Relaxed crystal structures

RhS2 (Pa-3), relaxed in r2SCAN:
{"group": "Pa-3", "cell": {"a": 5.739}, "sites": [["Rh", "4a", 0, 0, 0], ["S", "8c", 0.3926, 0.3926, 0.3926]]}

CuS2 (Pa-3), relaxed in r2SCAN:
{"group": "Pa-3", "cell": {"a": 5.785}, "sites": [["Cu", "4a", 0, 0, 0], ["S", "8c", 0.3991, 0.3991, 0.3991]]}

CuP2 (Pa-3), relaxed in r2SCAN:
{"group": "Pa-3", "cell": {"a": 5.647}, "sites": [["Cu", "4a", 0, 0, 0], ["P", "8c", 0.389, 0.389, 0.389]]}

PdS2 (Pa-3), relaxed in r2SCAN:
{"group": "Pa-3", "cell": {"a": 5.927}, "sites": [["Pd", "4a", 0, 0, 0], ["S", "8c", 0.4014, 0.4014, 0.4014]]}

IrSe2 (Pa-3), relaxed in r2SCAN:
{"group": "Pa-3", "cell": {"a": 6.053}, "sites": [["Ir", "4a", 0, 0, 0], ["Se", "8c", 0.3697, 0.3697, 0.3697]]}

CuSe2 (Pa-3), relaxed in r2SCAN:
{"group": "Pa-3", "cell": {"a": 6.132}, "sites": [["Cu", "4a", 0, 0, 0], ["Se", "8c", 0.39, 0.39, 0.39]]}

RhO2 (Pa-3), relaxed in r2SCAN:
{"group": "Pa-3", "cell": {"a": 4.843}, "sites": [["Rh", "4a", 0, 0, 0], ["O", "8c", 0.3527, 0.3527, 0.3527]]}

RuO2 (Pa-3), relaxed in r2SCAN:
{"group": "Pa-3", "cell": {"a": 4.848}, "sites": [["Ru", "4a", 0, 0, 0], ["O", "8c", 0.3503, 0.3503, 0.3503]]}

RhS2 (Pa-3), relaxed in PBEsol:
{"group": "Pa-3", "cell": {"a": 5.664}, "sites": [["Rh", "4a", 0, 0, 0], ["S", "8c", 0.385, 0.385, 0.385]]}
